Relaxed crystal structures

La2MoO6 (I41/acd), relaxed in r2SCAN+U:
{"group": "I4_1/acd", "origin": 2, "cell": {"a": 5.798, "c": 32.146}, "sites": [["La", "16d", 0, 0.25, 0.0385], ["Mo", "8a", 0, 0.25, 0.375], ["O", "16e", 0.244, 0, 0.25], ["O", "32g", 0.1668, 0.0815, 0.8398]]}

La2MoO5 (P4/m), relaxed in r2SCAN+U:
{"group": "P4/m", "cell": {"a": 12.62, "c": 6.166}, "sites": [["La", "4j", 0.0925, 0.268, 0], ["La", "4j", 0.2255, 0.6159, 0], ["La", "4k", 0.1092, 0.7948, 0.5], ["La", "4k", 0.297, 0.3913, 0.5], ["Mo", "2g", 0, 0, 0.1844], ["Mo", "2h", 0.5, 0.5, 0.1939], ["Mo", "4i", 0, 0.5, 0.2645], ["O", "4j", 0.1003, 0.4634, 0], ["O", "4k", 0.1043, 0.4627, 0.5], ["O", "8l", 0.0431, 0.145, 0.2724], ["O", "8l", 0.0515, 0.6384, 0.2389], ["O", "8l", 0.2428, 0.2568, 0.2475], ["O", "8l", 0.3504, 0.5437, 0.2626]]}

Mo13O33 (P1), relaxed in r2SCAN+U:
{"group": "P1", "cell": {"a": 7.609, "b": 12.477, "c": 15.775, "alpha": 84.64, "beta": 111.19, "gamma": 117.24}, "sites": [["Mo", "1a", 0, 0, 0], ["Mo", "1a", 0.049, 0.1555, 0.5811], ["Mo", "1a", 0.0777, 0.7705, 0.6694], ["Mo", "1a", 0.1035, 0.8972, 0.239], ["Mo", "1a", 0.1956, 0.6756, 0.9153], ["Mo", "1a", 0.2164, 0.4311, 0.8548], ["Mo", "1a", 0.23, 0.8201, 0.4887], ["Mo", "1a", 0.3141, 0.5885, 0.1566], ["Mo", "1a", 0.3166, 0.332, 0.0934], ["Mo", "1a", 0.3909, 0.0976, 0.76], ["Mo", "1a", 0.4196, 0.4919, 0.3953], ["Mo", "1a", 0.4383, 0.2461, 0.336], ["Mo", "1a", 0.4419, 0.4628, 0.6248], ["Mo", "1a", 0.5261, 0.0214, 0.0138], ["Mo", "1a", 0.5421, 0.1481, 0.5799], ["Mo", "1a", 0.5741, 0.7699, 0.6684], ["Mo", "1a", 0.6292, 0.9211, 0.2492], ["Mo", "1a", 0.6898, 0.6699, 0.9131], ["Mo", "1a", 0.7191, 0.432, 0.854], ["Mo", "1a", 0.7397, 0.8278, 0.494], ["Mo", "1a", 0.7893, 0.5686, 0.1516], ["Mo", "1a", 0.8395, 0.3496, 0.0969], ["Mo", "1a", 0.8887, 0.0964, 0.7578], ["Mo", "1a", 0.9155, 0.4893, 0.3951], ["Mo", "1a", 0.9391, 0.4615, 0.6248], ["Mo", "1a", 0.9432, 0.252, 0.3356], ["O", "1a", 0.0087, 0.4792, 0.8617], ["O", "1a", 0.0139, 0.2109, 0.4739], ["O", "1a", 0.0201, 0.5331, 0.1433], ["O", "1a", 0.0603, 0.9529, 0.1278], ["O", "1a", 0.0605, 0.6385, 0.4425], ["O", "1a", 0.0651, 0.2836, 0.8035], ["O", "1a", 0.1196, 0.7156, 0.7769], ["O", "1a", 0.1239, 0.3789, 0.104], ["O", "1a", 0.1244, 0.44, 0.3888], ["O", "1a", 0.128, 0.1188, 0.7206], ["O", "1a", 0.1658, 0.4954, 0.7247], ["O", "1a", 0.1738, 0.8585, 0.3732], ["O", "1a", 0.176, 0.181, 0.0507], ["O", "1a", 0.229, 0.9356, 0.709], ["O", "1a", 0.2308, 0.334, 0.6422], ["O", "1a", 0.2401, 0.2964, 0.3518], ["O", "1a", 0.2427, 0.62, 0.0345], ["O", "1a", 0.2624, 0.0012, 0.9966], ["O", "1a", 0.2794, 0.391, 0.9761], ["O", "1a", 0.2984, 0.0948, 0.3012], ["O", "1a", 0.3014, 0.7731, 0.6324], ["O", "1a", 0.3317, 0.1542, 0.6148], ["O", "1a", 0.3365, 0.8266, 0.9514], ["O", "1a", 0.3546, 0.5295, 0.2734], ["O", "1a", 0.3728, 0.9143, 0.2568], ["O", "1a", 0.3907, 0.3007, 0.2156], ["O", "1a", 0.3921, 0.6249, 0.8974], ["O", "1a", 0.3954, 0.5907, 0.6078], ["O", "1a", 0.3985, 0.9946, 0.5385], ["O", "1a", 0.4533, 0.069, 0.873], ["O", "1a", 0.455, 0.7395, 0.199], ["O", "1a", 0.467, 0.4277, 0.5251], ["O", "1a", 0.4967, 0.8064, 0.5262], ["O", "1a", 0.5047, 0.5389, 0.1447], ["O", "1a", 0.51, 0.4833, 0.861], ["O", "1a", 0.5131, 0.2107, 0.4737], ["O", "1a", 0.5631, 0.6394, 0.4454], ["O", "1a", 0.5644, 0.2848, 0.802], ["O", "1a", 0.575, 0.9677, 0.1305], ["O", "1a", 0.6129, 0.3886, 0.106], ["O", "1a", 0.6215, 0.7154, 0.776], ["O", "1a", 0.6247, 0.4429, 0.3882], ["O", "1a", 0.6256, 0.1155, 0.7224], ["O", "1a", 0.6698, 0.4979, 0.724], ["O", "1a", 0.6729, 0.1819, 0.0527], ["O", "1a", 0.6824, 0.863, 0.3807], ["O", "1a", 0.727, 0.3321, 0.6405], ["O", "1a", 0.7292, 0.9356, 0.7061], ["O", "1a", 0.7367, 0.0049, 0.9962], ["O", "1a", 0.7375, 0.2968, 0.3526], ["O", "1a", 0.7406, 0.6167, 0.0341], ["O", "1a", 0.7804, 0.3946, 0.9761], ["O", "1a", 0.7999, 0.7727, 0.6293], ["O", "1a", 0.8006, 0.0967, 0.3014], ["O", "1a", 0.8192, 0.1544, 0.6167], ["O", "1a", 0.8298, 0.8245, 0.9489], ["O", "1a", 0.8512, 0.5261, 0.2712], ["O", "1a", 0.8848, 0.9133, 0.257], ["O", "1a", 0.893, 0.3053, 0.2168], ["O", "1a", 0.8963, 0.6258, 0.8971], ["O", "1a", 0.8966, 0.9908, 0.5432], ["O", "1a", 0.8977, 0.5911, 0.6079], ["O", "1a", 0.948, 0.06, 0.8701], ["O", "1a", 0.9563, 0.7391, 0.1994], ["O", "1a", 0.9662, 0.4272, 0.5253], ["O", "1a", 0.9999, 0.8081, 0.5264]]}

LaMoO4 (C2/c), relaxed in r2SCAN+U:
{"group": "C2/c", "cell": {"a": 7.211, "b": 11.551, "c": 5.152, "beta": 129.69}, "sites": [["La", "4e", 0, 0.1333, 0.25], ["Mo", "4e", 0, 0.5966, 0.25], ["O", "8f", 0.1381, 0.2986, 0.6446], ["O", "8f", 0.2298, 0.4655, 0.187]]}

La2Mo3O12 (C2/c), relaxed in r2SCAN+U:
{"group": "C2/c", "cell": {"a": 7.598, "b": 11.902, "c": 12.037, "beta": 108.23}, "sites": [["La", "8f", 0.1707, 0.1236, 0.0908], ["Mo", "4e", 0, 0.8751, 0.25], ["Mo", "8f", 0.1655, 0.3707, 0.5745], ["O", "8f", 0.0173, 0.4469, 0.9012], ["O", "8f", 0.0625, 0.2746, 0.4614], ["O", "8f", 0.1201, 0.2036, 0.8798], ["O", "8f", 0.1568, 0.0442, 0.4573], ["O", "8f", 0.1622, 0.0383, 0.717], ["O", "8f", 0.233, 0.198, 0.291]]}

La3MoO6 (R-3), relaxed in r2SCAN+U:
{"group": "R-3", "cell": {"a": 10.1, "c": 11.221}, "sites": [["La", "18f", 0.0417, 0.2668, 0.2], ["Mo", "3a", 0, 0, 0], ["Mo", "3b", 0, 0, 0.5], ["O", "18f", 0.0279, 0.1851, 0.888], ["O", "18f", 0.0325, 0.2049, 0.405]]}
